Relaxed structures from a DFT study of interstitial H near the interface of pseudomorphic Al0.25Ga0.75N on GaN(0001)

They can include metastable forms and reference structures, such as a clean host or a free molecule. Learned potentials proposed many of the starting structures, and made any amorphous part.

A periodic cell (Al20Ga140HN160, charge -1), relaxed in r2SCAN:
321
Lattice="12.7344 0 0 0 11.0283 0 0 0 25.7721" pbc="T T T"
N 3.18 1.839 0.664
N 6.364 1.841 0.711
N 9.547 1.84 0.666
N 12.731 1.841 0.711
N 1.586 4.595 0.711
N 4.774 4.595 0.711
N 7.954 4.595 0.712
N 11.14 4.595 0.711
N 3.18 7.355 0.711
N 6.364 7.353 0.666
N 9.547 7.355 0.712
N 12.73 7.353 0.666
N 1.59 10.109 0.71
N 4.77 10.109 0.71
N 7.957 10.109 0.711
N 11.137 10.109 0.711
Ga 1.593 0.923 1.334
Ga 4.767 0.923 1.334
Ga 7.96 0.923 1.335
Ga 11.134 0.923 1.335
Ga 3.18 3.671 1.334
Ga 6.364 3.677 1.347
Ga 9.547 3.672 1.337
Ga 12.73 3.677 1.347
Ga 1.583 6.437 1.335
Ga 4.777 6.437 1.335
Ga 7.95 6.437 1.337
Ga 11.144 6.437 1.337
Ga 3.18 9.191 1.347
Ga 6.364 9.185 1.335
Ga 9.547 9.191 1.347
Ga 12.731 9.185 1.335
N 1.589 0.921 3.289
N 4.77 0.921 3.289
N 7.957 0.921 3.29
N 11.137 0.921 3.29
N 3.18 3.675 3.288
N 6.364 3.677 3.297
N 9.547 3.675 3.29
N 12.73 3.677 3.297
N 1.586 6.435 3.289
N 4.774 6.435 3.289
N 7.954 6.435 3.291
N 11.14 6.435 3.291
N 3.18 9.191 3.297
N 6.364 9.188 3.289
N 9.547 9.19 3.297
N 12.73 9.188 3.289
Ga 3.18 1.839 3.931
Ga 6.364 1.838 3.929
Ga 9.547 1.839 3.933
Ga 12.73 1.838 3.929
Ga 1.589 4.596 3.928
Ga 4.771 4.596 3.928
Ga 7.957 4.597 3.931
Ga 11.138 4.597 3.931
Ga 3.18 7.351 3.93
Ga 6.364 7.353 3.934
Ga 9.547 7.352 3.933
Ga 12.73 7.353 3.934
Ga 1.587 10.11 3.928
Ga 4.773 10.11 3.928
Ga 7.955 10.11 3.93
Ga 11.139 10.11 3.93
N 3.18 1.839 5.88
N 6.365 1.839 5.88
N 9.547 1.84 5.882
N 12.729 1.839 5.88
N 1.588 4.596 5.878
N 4.771 4.596 5.878
N 7.957 4.598 5.883
N 11.138 4.598 5.883
N 3.18 7.35 5.881
N 6.364 7.352 5.883
N 9.547 7.353 5.885
N 12.73 7.352 5.883
N 1.587 10.109 5.879
N 4.773 10.109 5.879
N 7.956 10.109 5.881
N 11.138 10.109 5.881
Ga 1.587 0.919 6.52
Ga 4.772 0.919 6.52
Ga 7.956 0.918 6.522
Ga 11.137 0.918 6.522
Ga 3.18 3.678 6.521
Ga 6.363 3.679 6.522
Ga 9.547 3.678 6.526
Ga 12.731 3.679 6.522
Ga 1.587 6.431 6.524
Ga 4.773 6.431 6.524
Ga 7.955 6.435 6.528
Ga 11.138 6.435 6.528
Ga 3.18 9.189 6.521
Ga 6.364 9.19 6.523
Ga 9.547 9.192 6.528
Ga 12.729 9.19 6.523
N 1.584 0.92 8.465
N 4.774 0.919 8.465
N 7.959 0.916 8.469
N 11.134 0.916 8.469
N 3.179 3.678 8.468
N 6.364 3.682 8.472
N 9.546 3.678 8.476
N 12.729 3.682 8.472
N 1.584 6.429 8.472
N 4.775 6.429 8.472
N 7.955 6.436 8.478
N 11.138 6.436 8.478
N 3.179 9.186 8.469
N 6.365 9.189 8.471
N 9.546 9.192 8.481
N 12.728 9.189 8.471
Ga 3.179 1.838 9.107
Ga 6.369 1.84 9.105
Ga 9.547 1.838 9.116
Ga 12.724 1.84 9.105
Ga 1.591 4.592 9.124
Ga 4.768 4.592 9.124
Ga 7.956 4.598 9.121
Ga 11.138 4.599 9.121
Ga 3.179 7.343 9.11
Ga 6.361 7.354 9.123
Ga 9.547 7.354 9.124
Ga 12.732 7.354 9.123
Ga 1.586 10.108 9.111
Ga 4.773 10.108 9.111
Ga 7.951 10.109 9.124
Ga 11.142 10.109 9.124
N 3.179 1.832 11.044
N 6.381 1.846 11.043
N 12.712 1.846 11.043
N 9.546 1.842 11.063
N 1.594 4.585 11.075
N 4.764 4.585 11.075
N 7.958 4.604 11.072
N 11.134 4.604 11.072
N 3.179 7.329 11.05
N 0 7.355 11.071
N 6.358 7.355 11.071
N 9.546 7.355 11.075
N 1.586 10.109 11.052
N 4.773 10.109 11.051
N 7.948 10.11 11.075
N 11.145 10.11 11.075
Ga 1.573 0.927 11.684
Ga 4.785 0.927 11.684
Ga 7.957 0.922 11.713
Ga 11.136 0.922 11.713
Ga 3.179 3.647 11.743
Ga 6.365 3.676 11.703
Ga 9.546 3.678 11.715
Ga 12.727 3.676 11.703
Ga 1.589 6.424 11.719
Ga 4.769 6.424 11.719
Ga 7.95 6.442 11.719
Ga 11.142 6.442 11.719
Ga 0.011 9.196 11.738
Ga 3.179 9.174 11.678
Ga 6.347 9.196 11.738
Ga 9.546 9.196 11.71
N 1.533 0.98 13.598
N 4.825 0.979 13.597
N 6.378 3.69 13.647
N 12.714 3.689 13.647
N 3.179 9.109 13.588
N 8.001 0.938 13.669
N 11.091 0.938 13.669
N 3.179 3.577 13.696
N 9.546 3.648 13.674
N 1.552 6.423 13.675
N 4.806 6.423 13.675
N 7.923 6.465 13.676
N 11.169 6.465 13.676
N 0.024 9.168 13.689
N 6.334 9.168 13.689
N 9.546 9.2 13.654
Al 3.179 1.677 14.322
Ga 6.384 1.849 14.274
Al 9.546 1.84 14.276
Ga 12.708 1.849 14.274
Ga 1.599 4.561 14.291
Ga 4.758 4.561 14.291
Ga 7.954 4.609 14.289
Ga 11.138 4.609 14.289
Ga 3.179 7.327 14.277
Al 0.009 7.364 14.278
Al 6.349 7.364 14.278
Ga 9.546 7.365 14.29
Ga 7.935 10.109 14.288
Ga 11.157 10.109 14.288
Ga 1.688 10.172 14.318
Ga 4.669 10.172 14.318
H 3.179 0.031 14.927
N 9.546 1.839 16.173
N 3.179 1.889 16.236
N 6.362 1.875 16.243
N 12.73 1.875 16.243
N 7.925 4.577 16.249
N 11.167 4.577 16.249
N 6.37 7.349 16.176
N 12.723 7.349 16.176
N 3.179 7.392 16.245
N 7.992 10.093 16.25
N 11.1 10.093 16.249
N 1.552 4.586 16.253
N 4.806 4.586 16.253
N 9.546 7.389 16.251
N 1.581 10.071 16.301
N 4.777 10.071 16.3
Ga 7.956 0.923 16.845
Ga 11.136 0.923 16.845
Al 6.36 3.675 16.843
Ga 9.546 3.668 16.847
Al 12.732 3.675 16.843
Ga 1.579 6.443 16.845
Ga 4.779 6.444 16.845
Ga 7.949 6.435 16.848
Ga 11.143 6.435 16.848
Al 9.546 9.194 16.844
Ga 1.601 0.919 16.853
Ga 4.756 0.919 16.853
Ga 3.179 3.694 16.866
Al 3.179 9.198 16.851
Ga 6.378 9.177 16.86
Ga 12.714 9.177 16.86
N 6.363 3.678 18.741
N 12.729 3.678 18.741
N 9.546 9.191 18.741
N 1.617 0.941 18.821
N 4.741 0.941 18.821
N 7.988 0.939 18.81
N 11.105 0.939 18.81
N 9.546 3.638 18.809
N 3.179 3.654 18.831
N 1.552 6.457 18.811
N 4.806 6.457 18.811
N 7.923 6.451 18.811
N 11.17 6.451 18.811
N 6.374 9.148 18.826
N 12.719 9.148 18.826
N 3.179 9.189 18.751
Al 3.179 1.844 19.407
Ga 6.363 1.845 19.41
Al 9.546 1.838 19.407
Ga 12.73 1.845 19.41
Ga 1.579 4.598 19.413
Ga 4.779 4.598 19.413
Ga 7.949 4.591 19.408
Ga 11.143 4.591 19.408
Ga 3.179 7.359 19.41
Al 6.366 7.352 19.413
Ga 9.546 7.36 19.409
Al 12.727 7.352 19.413
Ga 1.589 10.105 19.406
Ga 4.77 10.105 19.406
Ga 7.963 10.108 19.413
Ga 11.13 10.107 19.413
N 3.18 1.84 21.303
N 9.547 1.839 21.3
N 6.364 7.351 21.306
N 12.729 7.351 21.306
N 6.365 1.878 21.373
N 12.728 1.878 21.373
N 1.552 4.578 21.376
N 4.807 4.579 21.376
N 7.923 4.577 21.371
N 11.171 4.577 21.371
N 3.18 7.39 21.374
N 9.547 7.392 21.372
N 1.619 10.091 21.373
N 4.739 10.09 21.373
N 7.99 10.093 21.376
N 11.103 10.092 21.376
Ga 1.594 0.923 21.968
Ga 4.765 0.923 21.968
Ga 7.962 0.925 21.972
Ga 11.132 0.924 21.972
Ga 3.179 3.671 21.969
Al 6.364 3.677 21.974
Ga 9.547 3.669 21.97
Al 12.729 3.677 21.974
Ga 1.581 6.438 21.973
Ga 4.778 6.438 21.973
Ga 7.949 6.437 21.972
Ga 11.144 6.437 21.972
Al 3.179 9.191 21.97
Ga 6.363 9.184 21.97
Al 9.547 9.191 21.975
Ga 12.73 9.184 21.97
N 1.623 0.941 23.929
N 4.737 0.94 23.929
N 7.991 0.941 23.931
N 11.103 0.94 23.931
N 3.18 3.637 23.93
N 9.547 3.636 23.93
N 6.364 3.677 23.868
N 12.73 3.677 23.868
N 1.553 6.455 23.932
N 4.807 6.455 23.932
N 7.921 6.454 23.931
N 11.173 6.454 23.931
N 3.18 9.191 23.866
N 6.364 9.151 23.93
N 9.547 9.19 23.869
N 12.73 9.151 23.93
Al 3.18 1.839 24.537
Ga 6.363 1.843 24.529
Al 9.547 1.839 24.54
Ga 12.731 1.843 24.529
Ga 1.584 4.594 24.529
Ga 4.775 4.594 24.529
Ga 7.952 4.594 24.53
Ga 11.142 4.594 24.53
Ga 3.18 7.358 24.53
Al 6.364 7.353 24.539
Ga 9.547 7.357 24.531
Al 12.73 7.353 24.539
Ga 1.592 10.108 24.528
Ga 4.768 10.108 24.528
Ga 7.959 10.108 24.53
Ga 11.135 10.108 24.53

A periodic cell (Al20Ga140HN160, net moment 1 μB), relaxed in r2SCAN:
321
Lattice="12.7344 0 0 0 11.0283 0 0 0 25.7721" pbc="T T T"
N 3.181 1.838 0.665
N 6.365 1.84 0.71
N 9.548 1.838 0.665
N 12.732 1.84 0.71
N 1.587 4.594 0.71
N 4.774 4.594 0.71
N 7.955 4.594 0.71
N 11.142 4.594 0.71
N 3.181 7.354 0.71
N 6.365 7.352 0.665
N 9.548 7.354 0.71
N 12.732 7.352 0.665
N 1.591 10.108 0.71
N 4.771 10.108 0.71
N 7.958 10.108 0.71
N 11.138 10.108 0.71
Ga 1.594 0.922 1.335
Ga 4.768 0.922 1.335
Ga 7.961 0.922 1.335
Ga 11.135 0.922 1.335
Ga 3.181 3.67 1.335
Ga 6.364 3.676 1.347
Ga 9.548 3.67 1.335
Ga 12.732 3.676 1.347
Ga 1.584 6.436 1.335
Ga 4.778 6.436 1.335
Ga 7.951 6.436 1.335
Ga 11.145 6.436 1.335
Ga 3.181 9.19 1.347
Ga 6.364 9.184 1.335
Ga 9.548 9.19 1.347
Ga 12.732 9.184 1.335
N 1.591 0.92 3.29
N 4.771 0.92 3.29
N 7.958 0.92 3.29
N 11.138 0.92 3.29
N 3.181 3.674 3.29
N 6.364 3.676 3.298
N 9.548 3.674 3.29
N 12.731 3.676 3.298
N 1.587 6.434 3.29
N 4.775 6.434 3.29
N 7.954 6.434 3.291
N 11.141 6.434 3.29
N 3.181 9.19 3.298
N 6.364 9.188 3.291
N 9.548 9.19 3.298
N 12.731 9.188 3.29
Ga 3.181 1.838 3.931
Ga 6.365 1.837 3.928
Ga 9.548 1.838 3.931
Ga 12.731 1.837 3.928
Ga 1.59 4.595 3.927
Ga 4.772 4.595 3.928
Ga 7.957 4.596 3.928
Ga 11.139 4.595 3.928
Ga 3.181 7.351 3.927
Ga 6.365 7.352 3.932
Ga 9.548 7.351 3.928
Ga 12.732 7.352 3.931
Ga 1.588 10.109 3.928
Ga 4.774 10.109 3.928
Ga 7.955 10.11 3.929
Ga 11.14 10.109 3.928
N 3.181 1.838 5.884
N 6.365 1.837 5.883
N 9.548 1.838 5.885
N 12.731 1.837 5.883
N 1.589 4.595 5.882
N 4.773 4.595 5.883
N 7.957 4.596 5.883
N 11.139 4.595 5.883
N 3.181 7.352 5.882
N 6.365 7.353 5.885
N 9.548 7.352 5.883
N 12.731 7.352 5.884
N 1.589 10.108 5.883
N 4.773 10.109 5.883
N 7.956 10.109 5.884
N 11.14 10.109 5.883
Ga 1.588 0.918 6.519
Ga 4.773 0.918 6.519
Ga 7.956 0.919 6.521
Ga 11.139 0.918 6.519
Ga 3.181 3.676 6.518
Ga 6.365 3.676 6.519
Ga 9.547 3.676 6.519
Ga 12.731 3.676 6.518
Ga 1.589 6.433 6.519
Ga 4.772 6.433 6.519
Ga 7.956 6.433 6.521
Ga 11.139 6.433 6.519
Ga 3.181 9.19 6.519
Ga 6.364 9.191 6.521
Ga 9.548 9.19 6.521
Ga 12.731 9.19 6.519
N 1.588 0.918 8.472
N 4.773 0.918 8.473
N 7.955 0.919 8.475
N 11.139 0.918 8.473
N 3.182 3.677 8.472
N 6.365 3.675 8.475
N 9.547 3.676 8.473
N 12.731 3.676 8.474
N 1.589 6.434 8.473
N 4.773 6.434 8.473
N 7.956 6.433 8.475
N 11.139 6.434 8.473
N 3.182 9.189 8.475
N 6.364 9.191 8.475
N 9.547 9.19 8.477
N 12.73 9.189 8.473
Ga 3.181 1.837 9.105
Ga 6.364 1.837 9.113
Ga 9.548 1.838 9.111
Ga 12.73 1.836 9.108
Ga 1.59 4.596 9.108
Ga 4.774 4.597 9.107
Ga 7.957 4.596 9.112
Ga 11.137 4.596 9.108
Ga 3.181 7.35 9.112
Ga 6.365 7.353 9.11
Ga 9.548 7.351 9.113
Ga 12.731 7.351 9.11
Ga 1.588 10.107 9.107
Ga 4.774 10.11 9.113
Ga 7.955 10.11 9.113
Ga 11.141 10.11 9.113
N 3.18 1.838 11.057
N 6.363 1.835 11.069
N 9.548 1.838 11.064
N 12.73 1.834 11.062
N 1.591 4.597 11.062
N 4.776 4.6 11.061
N 7.959 4.597 11.068
N 11.133 4.598 11.062
N 3.181 7.348 11.068
N 6.365 7.354 11.063
N 9.548 7.351 11.068
N 12.731 7.35 11.063
N 1.587 10.103 11.061
N 4.774 10.112 11.069
N 7.954 10.112 11.069
N 11.142 10.11 11.069
Ga 1.59 0.914 11.691
Ga 4.768 0.922 11.71
Ga 7.957 0.921 11.708
Ga 11.139 0.92 11.707
Ga 3.185 3.677 11.691
Ga 6.365 3.676 11.696
Ga 9.547 3.675 11.707
Ga 12.728 3.678 11.683
Ga 1.588 6.432 11.707
Ga 4.776 6.435 11.706
Ga 7.955 6.435 11.707
Ga 11.14 6.434 11.707
Ga 3.181 9.188 11.696
Ga 6.364 9.19 11.708
Ga 9.547 9.191 11.697
Ga 12.731 9.186 11.706
N 1.619 0.906 13.642
N 3.206 3.655 13.642
N 6.369 3.676 13.643
N 12.713 3.686 13.624
N 3.183 9.184 13.643
N 9.547 9.192 13.644
N 4.733 0.941 13.671
N 7.986 0.938 13.668
N 11.11 0.937 13.668
N 9.545 3.64 13.667
N 1.558 6.448 13.668
N 4.808 6.455 13.666
N 7.925 6.452 13.668
N 11.168 6.453 13.667
N 12.728 9.148 13.667
N 6.364 9.158 13.668
Ga 0.005 1.841 14.279
Al 3.163 1.848 14.272
Ga 6.36 1.839 14.284
Al 9.548 1.838 14.272
Ga 1.59 4.585 14.279
Ga 4.783 4.6 14.281
Ga 7.957 4.596 14.284
Ga 11.134 4.598 14.282
Ga 3.182 7.349 14.284
Al 12.73 7.348 14.272
Al 6.366 7.356 14.271
Ga 9.547 7.355 14.284
Ga 1.589 10.097 14.281
Ga 4.77 10.112 14.284
Ga 7.956 10.111 14.285
Ga 11.14 10.109 14.284
H 1.628 2.734 15.108
N 3.198 1.828 16.188
N 9.546 1.838 16.166
N 6.368 1.874 16.242
N 4.806 4.578 16.24
N 7.926 4.576 16.241
N 11.171 4.577 16.24
N 3.184 7.391 16.242
N 6.366 7.351 16.166
N 9.548 7.386 16.241
N 12.73 7.355 16.167
N 1.62 10.089 16.241
N 4.745 10.088 16.242
N 7.987 10.091 16.242
N 11.106 10.088 16.241
N 12.716 1.863 16.259
N 1.559 4.596 16.259
Ga 7.963 0.922 16.847
Al 6.366 3.676 16.842
Ga 9.548 3.668 16.846
Al 12.728 3.678 16.849
Ga 4.78 6.437 16.846
Ga 7.951 6.435 16.846
Ga 11.146 6.436 16.846
Al 3.183 9.191 16.843
Ga 6.367 9.18 16.846
Al 9.546 9.187 16.842
Ga 12.729 9.184 16.847
Ga 1.594 0.915 16.857
Ga 4.783 0.913 16.855
Ga 11.12 0.914 16.853
Ga 3.187 3.674 16.857
Ga 1.584 6.452 16.853
N 6.364 3.675 18.734
N 12.731 3.676 18.739
N 3.181 9.191 18.735
N 9.547 9.189 18.734
N 1.622 0.936 18.81
N 4.744 0.936 18.81
N 7.99 0.938 18.804
N 11.103 0.935 18.809
N 3.182 3.639 18.81
N 9.548 3.637 18.804
N 1.557 6.456 18.809
N 4.806 6.452 18.804
N 7.923 6.451 18.803
N 11.173 6.452 18.804
N 6.365 9.151 18.804
N 12.731 9.152 18.804
Al 3.183 1.837 19.41
Ga 6.367 1.845 19.412
Al 9.547 1.838 19.41
Ga 12.73 1.843 19.41
Ga 1.583 4.594 19.41
Ga 4.781 4.593 19.412
Ga 7.951 4.591 19.409
Ga 11.145 4.592 19.41
Ga 3.183 7.36 19.411
Al 6.365 7.351 19.408
Ga 9.548 7.358 19.409
Al 12.731 7.353 19.41
Ga 1.595 10.104 19.412
Ga 4.768 10.103 19.412
Ga 7.962 10.105 19.409
Ga 11.133 10.104 19.411
N 3.182 1.838 21.298
N 9.548 1.838 21.298
N 6.365 7.352 21.297
N 12.731 7.352 21.298
N 6.365 1.876 21.369
N 12.731 1.875 21.367
N 1.556 4.576 21.367
N 4.806 4.576 21.368
N 7.923 4.576 21.366
N 11.172 4.576 21.367
N 3.182 7.39 21.368
N 9.548 7.39 21.366
N 1.622 10.089 21.369
N 4.74 10.089 21.369
N 7.989 10.09 21.367
N 11.107 10.089 21.368
Ga 1.596 0.922 21.971
Ga 4.767 0.922 21.972
Ga 7.963 0.922 21.972
Ga 11.133 0.922 21.972
Ga 3.181 3.668 21.971
Al 6.365 3.676 21.973
Ga 9.548 3.668 21.972
Al 12.731 3.676 21.972
Ga 1.583 6.437 21.971
Ga 4.78 6.437 21.972
Ga 7.95 6.436 21.971
Ga 11.146 6.437 21.972
Al 3.181 9.19 21.974
Ga 6.365 9.182 21.972
Al 9.548 9.189 21.972
Ga 12.731 9.182 21.973
N 1.624 0.939 23.927
N 4.738 0.939 23.928
N 7.991 0.939 23.928
N 11.105 0.939 23.928
N 3.181 3.636 23.927
N 9.548 3.636 23.928
N 6.365 3.676 23.865
N 12.731 3.676 23.864
N 1.554 6.453 23.927
N 4.808 6.453 23.928
N 7.921 6.453 23.927
N 11.175 6.453 23.928
N 6.365 9.149 23.928
N 12.732 9.15 23.928
N 3.181 9.19 23.865
N 9.548 9.19 23.864
Al 3.181 1.838 24.539
Ga 6.365 1.842 24.53
Al 9.548 1.838 24.539
Ga 12.732 1.842 24.53
Ga 1.585 4.593 24.53
Ga 4.777 4.593 24.53
Ga 7.953 4.593 24.531
Ga 11.144 4.593 24.53
Ga 3.181 7.356 24.531
Al 6.365 7.352 24.539
Ga 9.548 7.356 24.53
Al 12.732 7.352 24.539
Ga 1.593 10.107 24.531
Ga 4.769 10.107 24.531
Ga 7.96 10.107 24.531
Ga 11.136 10.107 24.53

A periodic cell (Al20Ga140HN160, charge +1), relaxed in r2SCAN:
321
Lattice="12.7344 0 0 0 11.0283 0 0 0 25.7721" pbc="T T T"
N 3.178 1.839 0.667
N 6.362 1.841 0.711
N 9.545 1.839 0.665
N 12.729 1.841 0.711
N 1.585 4.595 0.712
N 4.772 4.595 0.711
N 7.952 4.596 0.71
N 11.139 4.595 0.711
N 3.178 7.355 0.713
N 6.362 7.354 0.665
N 9.546 7.355 0.71
N 12.729 7.353 0.666
N 1.588 10.109 0.711
N 4.769 10.11 0.712
N 7.955 10.11 0.71
N 11.135 10.109 0.711
Ga 1.591 0.923 1.338
Ga 4.765 0.923 1.339
Ga 7.959 0.923 1.337
Ga 11.132 0.923 1.337
Ga 3.179 3.671 1.338
Ga 6.362 3.677 1.349
Ga 9.546 3.671 1.337
Ga 12.729 3.677 1.349
Ga 1.581 6.437 1.338
Ga 4.776 6.438 1.338
Ga 7.949 6.438 1.337
Ga 11.142 6.437 1.337
Ga 6.362 9.186 1.338
Ga 9.545 9.191 1.348
Ga 12.729 9.185 1.338
Ga 3.178 9.192 1.35
N 1.589 0.921 3.292
N 4.769 0.921 3.292
N 7.957 0.921 3.291
N 11.136 0.921 3.291
N 3.179 3.674 3.292
N 6.363 3.677 3.299
N 9.546 3.674 3.291
N 12.73 3.676 3.299
N 1.585 6.435 3.292
N 4.773 6.435 3.292
N 7.953 6.435 3.291
N 11.14 6.435 3.291
N 3.179 9.191 3.3
N 6.363 9.189 3.291
N 9.546 9.191 3.298
N 12.73 9.189 3.292
Ga 3.179 1.839 3.932
Ga 6.363 1.838 3.928
Ga 9.547 1.839 3.93
Ga 12.73 1.838 3.928
Ga 1.589 4.596 3.928
Ga 4.771 4.596 3.928
Ga 7.956 4.596 3.927
Ga 11.137 4.596 3.927
Ga 3.179 7.352 3.927
Ga 6.364 7.353 3.93
Ga 9.547 7.352 3.927
Ga 12.73 7.353 3.931
Ga 1.587 10.11 3.928
Ga 4.772 10.11 3.928
Ga 7.954 10.11 3.927
Ga 11.139 10.11 3.927
N 3.181 1.838 5.887
N 6.364 1.838 5.884
N 9.548 1.838 5.885
N 12.731 1.837 5.884
N 1.589 4.595 5.884
N 4.772 4.595 5.884
N 7.957 4.596 5.883
N 11.139 4.595 5.883
N 3.18 7.351 5.883
N 6.365 7.352 5.885
N 9.548 7.352 5.883
N 12.731 7.352 5.885
N 1.588 10.109 5.884
N 4.773 10.109 5.884
N 7.956 10.109 5.883
N 11.139 10.109 5.883
Ga 1.588 0.919 6.517
Ga 4.773 0.919 6.516
Ga 7.957 0.918 6.515
Ga 11.139 0.918 6.516
Ga 3.181 3.677 6.516
Ga 6.365 3.677 6.514
Ga 9.548 3.676 6.516
Ga 12.731 3.676 6.515
Ga 1.589 6.433 6.516
Ga 4.772 6.434 6.515
Ga 7.957 6.433 6.516
Ga 11.139 6.433 6.517
Ga 3.18 9.19 6.514
Ga 6.365 9.19 6.515
Ga 9.548 9.19 6.516
Ga 12.73 9.19 6.516
N 1.589 0.918 8.476
N 4.774 0.918 8.475
N 7.958 0.918 8.473
N 11.14 0.918 8.473
N 3.182 3.676 8.476
N 6.367 3.676 8.474
N 9.549 3.676 8.474
N 12.731 3.676 8.475
N 1.589 6.433 8.473
N 4.773 6.434 8.472
N 7.957 6.433 8.473
N 11.14 6.432 8.474
N 3.181 9.188 8.474
N 6.366 9.189 8.472
N 9.549 9.189 8.476
N 12.731 9.189 8.473
Ga 3.182 1.837 9.1
Ga 6.369 1.838 9.1
Ga 9.549 1.838 9.102
Ga 12.73 1.837 9.102
Ga 1.589 4.596 9.102
Ga 4.775 4.597 9.101
Ga 7.96 4.596 9.105
Ga 11.139 4.595 9.106
Ga 3.181 7.349 9.103
Ga 6.366 7.351 9.102
Ga 9.549 7.35 9.106
Ga 12.731 7.351 9.103
Ga 1.587 10.106 9.101
Ga 4.775 10.106 9.1
Ga 7.957 10.109 9.104
Ga 11.141 10.109 9.105
N 3.184 1.836 11.065
N 6.371 1.837 11.061
N 9.55 1.838 11.06
N 12.73 1.835 11.064
N 1.591 4.597 11.064
N 4.776 4.598 11.062
N 7.962 4.596 11.065
N 11.141 4.594 11.067
N 3.182 7.347 11.065
N 9.55 7.349 11.066
N 6.367 7.351 11.06
N 12.732 7.35 11.061
N 1.586 10.104 11.062
N 4.777 10.104 11.061
N 7.956 10.11 11.065
N 11.142 10.109 11.066
Ga 1.584 0.912 11.68
Ga 4.785 0.912 11.672
Ga 7.963 0.919 11.695
Ga 11.137 0.918 11.696
Ga 3.184 3.683 11.679
Ga 6.369 3.678 11.682
Ga 9.551 3.674 11.698
Ga 12.733 3.675 11.688
Ga 1.587 6.435 11.695
Ga 4.777 6.436 11.695
Ga 7.957 6.433 11.698
Ga 11.141 6.432 11.699
Ga 3.181 9.187 11.682
Ga 6.369 9.185 11.694
Ga 9.549 9.188 11.687
Ga 12.729 9.185 11.696
N 4.765 0.924 13.647
N 0.004 3.671 13.645
N 6.368 3.678 13.638
N 3.18 9.188 13.638
N 9.547 9.189 13.639
N 1.623 0.929 13.651
N 7.991 0.937 13.662
N 11.11 0.934 13.664
N 3.189 3.641 13.651
N 9.552 3.64 13.663
N 1.56 6.45 13.663
N 11.171 6.447 13.663
N 4.806 6.452 13.662
N 7.926 6.451 13.663
N 6.366 9.154 13.661
N 12.73 9.151 13.662
Al 3.21 1.82 14.14
Ga 6.375 1.842 14.259
Al 9.55 1.84 14.261
Ga 12.728 1.83 14.266
Ga 1.594 4.6 14.266
Ga 4.78 4.599 14.264
Ga 7.963 4.598 14.274
Ga 11.143 4.593 14.276
Ga 3.183 7.35 14.273
Al 12.729 7.348 14.26
Al 6.369 7.353 14.259
Ga 9.549 7.351 14.276
Ga 1.586 10.101 14.265
Ga 4.774 10.099 14.259
Ga 7.958 10.109 14.272
Ga 11.137 10.105 14.275
H 2.193 2.41 15.852
N 3.061 1.905 16.096
N 9.54 1.843 16.158
N 0.008 1.863 16.24
N 6.338 1.885 16.227
N 1.575 4.568 16.24
N 4.829 4.603 16.231
N 7.929 4.581 16.234
N 11.176 4.571 16.237
N 12.725 7.34 16.157
N 3.182 7.386 16.235
N 6.367 7.367 16.157
N 9.547 7.389 16.235
N 1.607 10.057 16.231
N 4.719 10.11 16.227
N 7.98 10.1 16.233
N 11.103 10.091 16.235
Ga 7.964 0.925 16.841
Ga 11.116 0.921 16.842
Al 6.376 3.691 16.842
Ga 9.549 3.674 16.844
Al 12.729 3.676 16.85
Ga 1.575 6.445 16.843
Ga 7.952 6.442 16.842
Ga 11.138 6.43 16.844
Ga 4.792 6.465 16.846
Al 3.172 9.178 16.842
Ga 6.368 9.188 16.842
Al 9.541 9.191 16.837
Ga 12.706 9.157 16.845
Ga 1.5 0.807 16.917
Ga 4.834 0.885 16.872
Ga 3.236 3.806 16.918
N 6.361 3.682 18.729
N 12.731 3.675 18.735
N 3.173 9.191 18.729
N 9.54 9.194 18.727
N 1.612 0.929 18.823
N 7.977 0.945 18.794
N 11.1 0.94 18.796
N 4.719 0.95 18.784
N 3.185 3.65 18.823
N 9.545 3.64 18.797
N 1.552 6.453 18.797
N 4.804 6.458 18.799
N 7.918 6.458 18.797
N 11.168 6.452 18.798
N 6.354 9.162 18.794
N 12.724 9.15 18.799
Al 3.168 1.844 19.418
Al 9.54 1.842 19.407
Ga 6.364 1.858 19.415
Ga 12.713 1.85 19.425
Ga 1.569 4.601 19.426
Ga 4.794 4.607 19.434
Ga 7.952 4.599 19.411
Ga 11.139 4.595 19.413
Ga 3.177 7.357 19.414
Al 6.363 7.359 19.409
Ga 9.544 7.362 19.409
Al 12.723 7.351 19.411
Ga 1.586 10.086 19.434
Ga 4.755 10.101 19.416
Ga 7.957 10.11 19.409
Ga 11.125 10.106 19.411
N 3.175 1.841 21.295
N 9.542 1.84 21.292
N 6.36 7.357 21.293
N 12.728 7.353 21.294
N 6.356 1.879 21.361
N 12.726 1.878 21.37
N 1.552 4.579 21.37
N 4.804 4.581 21.375
N 7.919 4.579 21.362
N 11.169 4.577 21.364
N 3.177 7.393 21.365
N 9.544 7.393 21.362
N 1.616 10.089 21.374
N 4.733 10.096 21.361
N 7.984 10.094 21.36
N 11.102 10.092 21.363
Ga 1.589 0.924 21.98
Ga 4.76 0.926 21.98
Ga 7.958 0.925 21.974
Ga 11.125 0.923 21.977
Ga 3.177 3.672 21.981
Al 6.364 3.679 21.979
Ga 9.544 3.67 21.974
Al 12.725 3.679 21.98
Ga 1.578 6.441 21.98
Ga 4.777 6.445 21.981
Ga 7.946 6.44 21.974
Ga 11.141 6.439 21.975
Al 3.177 9.191 21.98
Ga 6.361 9.187 21.975
Al 9.543 9.192 21.973
Ga 12.722 9.181 21.98
N 1.62 0.941 23.928
N 4.734 0.941 23.927
N 7.987 0.941 23.924
N 11.1 0.94 23.927
N 3.178 3.637 23.928
N 9.544 3.638 23.925
N 6.362 3.677 23.865
N 12.728 3.678 23.866
N 1.551 6.455 23.929
N 4.804 6.456 23.929
N 7.918 6.455 23.925
N 11.171 6.455 23.926
N 3.178 9.192 23.866
N 6.36 9.153 23.925
N 9.543 9.192 23.861
N 12.727 9.151 23.929
Al 3.177 1.84 24.545
Ga 6.362 1.844 24.536
Al 9.544 1.84 24.542
Ga 12.727 1.844 24.536
Ga 1.581 4.595 24.536
Ga 4.774 4.595 24.535
Ga 7.95 4.595 24.534
Ga 11.14 4.595 24.535
Ga 3.178 7.359 24.537
Al 6.362 7.355 24.543
Ga 9.544 7.359 24.533
Al 12.727 7.353 24.544
Ga 1.589 10.108 24.535
Ga 4.766 10.109 24.536
Ga 7.957 10.109 24.533
Ga 11.131 10.108 24.535
